Relaxed surfaces of Co5Ga8 (P4/mmm)

Miller indices refer to the conventional cell with roughly a = 5.7 Å, c = 5.5 Å. A slab's termination, or an adsorbate's site, needn't be the most stable one. Unless it was free, the lattice is the bulk crystal's, which may come from another functional.

A (110) slab (15 Co and 24 Ga atoms, net moment 0.8 μB), relaxed in r2SCAN with the first 13 atoms held:
39
Lattice="5.4368 0 0 0 8.0994 0 0 0 24.1533" pbc="T T F"
Ga 1.381 0.037 11.06
Ga 4.056 0.037 11.06
Co 0 2.065 11.065
Co 2.718 2.065 11.065
Ga 1.381 4.094 11.07
Ga 4.056 4.094 11.07
Co 0 6.115 11.065
Co 2.718 6.115 11.065
Co 0 0.049 13.09
Ga 1.381 2.079 13.094
Ga 4.056 2.079 13.094
Ga 1.381 6.118 13.086
Ga 4.056 6.118 13.086
Ga 1.306 0.099 6.786
Ga 4.131 0.099 6.786
Ga 1.377 4.141 6.82
Ga 4.06 4.141 6.82
Co 2.718 2.062 7.038
Co 2.718 6.226 7.012
Co 0 2.166 7.138
Co 0 6.126 7.112
Ga 1.393 2.081 9.033
Ga 4.044 2.081 9.033
Ga 1.397 6.146 9.018
Ga 4.04 6.146 9.018
Co 0 4.128 9.074
Ga 1.389 4.074 15.018
Ga 4.048 4.074 15.018
Co 0 2.028 15.1
Co 2.718 2.001 15.106
Co 0 6.101 15.123
Co 2.718 6.143 15.089
Ga 1.36 0.019 15.226
Ga 4.077 0.019 15.226
Co 0 4.06 16.993
Ga 1.463 2.343 17.194
Ga 3.973 2.343 17.194
Ga 1.464 5.79 17.191
Ga 3.973 5.79 17.191

A (101) slab (15 Co and 24 Ga atoms, net moment 2.9 μB), relaxed in r2SCAN with the first 13 atoms held:
39
Lattice="5.7156 0 0 0 7.9051 0 0 0 23.919" pbc="T T F"
Co 2.858 1.443 10.968
Ga 1.428 3.399 10.957
Ga 4.288 3.399 10.957
Co 0 5.395 10.968
Co 2.858 5.395 10.968
Ga 1.428 7.392 10.98
Ga 4.288 7.392 10.98
Ga 1.428 1.326 12.921
Ga 4.288 1.326 12.921
Co 2.858 3.313 12.942
Co 0 7.265 12.942
Ga 1.428 5.299 12.962
Ga 4.288 5.299 12.962
Ga 1.315 7.527 6.902
Ga 4.4 7.527 6.902
Co 2.858 1.452 6.976
Ga 1.539 3.589 6.983
Ga 4.176 3.589 6.983
Co 0 1.725 7.078
Co 2.858 5.711 7.067
Ga 1.388 5.493 8.91
Ga 4.327 5.493 8.91
Ga 1.471 1.557 8.967
Ga 4.244 1.557 8.967
Co 0 3.505 9.049
Co 2.858 7.446 9.12
Co 0 1.269 14.848
Co 2.858 1.269 14.946
Co 2.858 5.173 14.873
Ga 1.397 7.151 14.905
Ga 4.318 7.151 14.905
Ga 1.43 3.252 14.986
Ga 4.285 3.252 14.986
Co 2.858 7.04 16.722
Co 0 3.072 16.857
Ga 1.422 1.056 17.039
Ga 4.293 1.056 17.039
Ga 1.42 5.127 16.994
Ga 4.296 5.127 16.994

A (221) slab (30 Co and 48 Ga atoms, net moment 5.5 μB), relaxed in r2SCAN with the first 30 atoms held:
78
Lattice="8.0994 0 0 -4.0334 11.6032 0 0 0 25.4136" pbc="T T F"
Ga 0.037 2.237 10.805
Ga 4.094 2.241 10.815
Ga -1.981 8.039 10.807
Ga 2.079 8.042 10.814
Co 2.065 0.986 11.277
Co 6.115 0.986 11.277
Ga 2.079 5.536 11.747
Ga 6.118 5.533 11.74
Ga 0.061 11.338 11.748
Ga 4.103 11.334 11.738
Co 0.049 4.24 12.225
Co -1.968 10.042 12.225
Co 2.082 10.042 12.225
Ga 2.079 2.947 12.711
Ga 6.118 2.944 12.704
Ga 0.061 8.749 12.713
Ga 4.103 8.745 12.702
Co -1.968 7.494 13.174
Co 2.082 7.494 13.174
Ga 2.079 0.441 13.644
Ga 6.118 0.438 13.637
Ga 0.061 6.243 13.646
Ga 4.103 6.239 13.636
Co 2.082 4.947 14.123
Co 6.131 4.947 14.123
Co 4.115 10.748 14.123
Ga 0.061 3.654 14.61
Ga 4.103 3.65 14.6
Ga -1.954 9.455 14.609
Ga 2.084 9.453 14.602
Ga 0.076 0.657 7.356
Ga 4.097 0.763 7.395
Co -1.979 11.056 7.642
Co 2.14 11.059 7.59
Ga 0.072 9.74 7.716
Ga 4.132 9.662 7.8
Ga 2.486 4.366 7.901
Ga 5.732 4.397 7.863
Co 4.131 2.869 8.525
Co -1.907 8.613 8.549
Co 2.06 8.593 8.527
Ga 0.066 7.235 8.697
Ga 4.129 7.249 8.692
Ga 2.065 1.609 8.786
Ga 6.164 1.599 8.778
Co -1.962 6.1 9.393
Co 2.098 6.105 9.39
Ga 0.065 4.801 9.722
Ga -1.994 10.625 9.882
Ga 2.1 10.631 9.851
Ga 4.108 4.874 10.032
Co 2.064 3.519 10.332
Co 6.149 3.526 10.33
Co 0.073 9.351 10.343
Co 2.057 2.412 15.081
Co 6.142 2.423 15.09
Ga 4.086 1.086 15.449
Ga -2.014 6.968 15.451
Ga 2.098 6.984 15.459
Ga 0.037 1.162 15.681
Co -1.993 11.434 15.991
Co 2.076 11.454 15.987
Co 4.082 5.687 16.13
Ga 0.055 10.07 16.314
Ga 2.121 4.307 16.639
Ga 6.064 4.34 16.635
Ga 4.091 10.202 16.62
Co -1.975 8.846 16.968
Co 2.075 8.867 16.96
Ga 2.385 1.891 17.452
Ga 5.749 1.907 17.455
Ga 0.066 7.642 17.613
Co 2.163 6.445 17.718
Co -2.06 6.495 17.718
Ga 4.079 7.82 17.677
Co 4.065 0.407 17.792
Ga -1.558 10.533 18.511
Ga 1.654 10.557 18.479

A (211) slab (25 Co and 40 Ga atoms, net moment 2.9 μB), relaxed in r2SCAN with the first 19 atoms held:
65
Lattice="7.8884 0 0 0.3942 9.7469 0 0 0 25.6448" pbc="T T F"
Ga 4.453 3.729 11.649
Co 0.394 1.3 11.663
Ga 0.477 3.753 11.666
Co 0.591 6.174 11.663
Ga 0.706 8.594 11.659
Ga 4.618 8.619 11.677
Ga 2.381 0.438 12.818
Ga 6.296 0.465 12.838
Co 2.465 2.892 12.822
Co 6.409 2.892 12.822
Ga 2.549 5.347 12.827
Ga 6.522 5.319 12.807
Co 6.606 7.766 12.822
Ga 4.453 2.032 13.978
Ga 0.477 2.056 13.996
Co 4.535 4.484 13.982
Ga 0.706 6.913 13.968
Ga 4.618 6.937 13.986
Co 4.733 9.358 13.982
Ga 4.397 6.505 7.001
Ga 0.497 7.206 7.073
Ga 0.256 2.321 7.155
Co 0.445 4.779 7.223
Co 0.49 9.658 7.173
Ga 2.497 3.697 8.009
Ga 6.155 3.794 7.979
Ga 6.345 8.672 7.996
Ga 2.458 8.573 8.138
Co 2.426 6.095 8.152
Co 6.401 6.212 8.151
Co 6.216 1.352 8.346
Ga 4.122 0.56 9.162
Co 4.329 2.968 9.315
Co 4.473 7.856 9.307
Ga 0.359 0.574 9.375
Ga 0.449 5.439 9.431
Ga 4.465 5.373 9.411
Ga 2.507 7.01 10.438
Ga 6.503 7.004 10.432
Ga 2.406 2.116 10.468
Ga 6.265 2.16 10.54
Co 2.46 4.559 10.548
Co 2.661 9.432 10.537
Co 6.596 9.42 10.498
Co 2.483 1.22 15.1
Ga 6.535 3.643 15.07
Co 6.609 6.119 15.125
Ga 2.77 8.534 15.08
Ga 2.611 3.645 15.245
Co 2.714 6.074 15.168
Ga 6.649 8.551 15.17
Ga 0.393 0.419 16.137
Co 0.814 7.701 16.214
Co 0.605 2.862 16.265
Ga 4.38 0.338 16.446
Ga 4.616 5.249 16.473
Ga 0.828 5.267 16.454
Co 6.668 4.464 17.235
Co 2.726 9.384 17.341
Ga 2.979 7.113 17.373
Co 6.794 9.306 17.392
Ga 6.51 2.022 17.468
Ga 6.721 6.887 17.542
Ga 2.19 1.915 17.691
Ga 0.856 9.045 18.647

A (110) slab (30 Co and 48 Ga atoms, net moment 1.6 μB), relaxed in r2SCAN:
78
Lattice="5.4368 0 0 0 16.1987 0 0 0 26.1765" pbc="T T F"
Ga 1.467 1.805 6.946
Ga 3.969 1.805 6.946
Ga 1.463 14.574 6.958
Ga 3.974 14.574 6.958
Co 0 0.098 7.16
Ga 1.363 4.238 8.821
Ga 4.074 4.238 8.821
Ga 1.297 8.207 8.797
Ga 4.14 8.207 8.797
Ga 1.361 12.159 8.872
Ga 4.076 12.159 8.872
Co 0 2.176 9.013
Co 2.718 2.22 9.018
Co 2.718 6.268 9.035
Co 0 14.231 9.019
Co 2.718 14.172 9.036
Ga 1.389 0.09 9.133
Ga 4.048 0.09 9.133
Co 2.718 10.131 9.085
Co 0 6.175 9.151
Co 0 10.227 9.204
Ga 1.383 2.12 11.028
Ga 4.054 2.12 11.028
Co 0 4.125 11.017
Ga 1.394 6.183 11.05
Ga 4.043 6.183 11.05
Ga 1.386 14.211 11.048
Ga 4.051 14.211 11.048
Ga 1.393 10.155 11.092
Ga 4.044 10.155 11.092
Co 0 12.23 11.088
Ga 1.379 4.094 13.033
Ga 4.058 4.094 13.033
Ga 1.38 0.045 13.059
Ga 4.057 0.045 13.059
Co 0 2.071 13.057
Co 2.718 2.074 13.06
Co 0 6.115 13.088
Co 2.718 6.115 13.088
Ga 1.379 8.137 13.144
Ga 4.058 8.137 13.144
Co 0 10.16 13.12
Co 2.718 10.156 13.116
Ga 1.38 12.186 13.117
Ga 4.057 12.186 13.117
Co 0 14.215 13.088
Co 2.718 14.215 13.088
Co 0 0 15.088
Ga 1.393 2.076 15.084
Ga 4.044 2.076 15.084
Ga 1.394 6.048 15.127
Ga 4.043 6.048 15.127
Ga 1.383 10.11 15.149
Ga 4.054 10.11 15.149
Ga 1.386 14.219 15.128
Ga 4.051 14.219 15.128
Co 0 8.106 15.16
Co 0 2.003 16.973
Co 0 6.055 17.025
Ga 1.389 12.14 17.043
Ga 4.048 12.14 17.043
Co 2.718 2.099 17.092
Co 2.718 5.962 17.142
Co 2.718 14.257 17.14
Co 2.718 10.01 17.159
Co 0 10.055 17.164
Co 0 14.198 17.157
Ga 1.361 0.071 17.305
Ga 4.076 0.071 17.305
Ga 1.297 4.023 17.379
Ga 4.14 4.023 17.379
Ga 1.363 7.993 17.356
Ga 4.074 7.993 17.356
Co 0 12.132 19.017
Ga 1.467 10.426 19.231
Ga 3.969 10.426 19.231
Ga 1.463 13.855 19.219
Ga 3.974 13.855 19.219
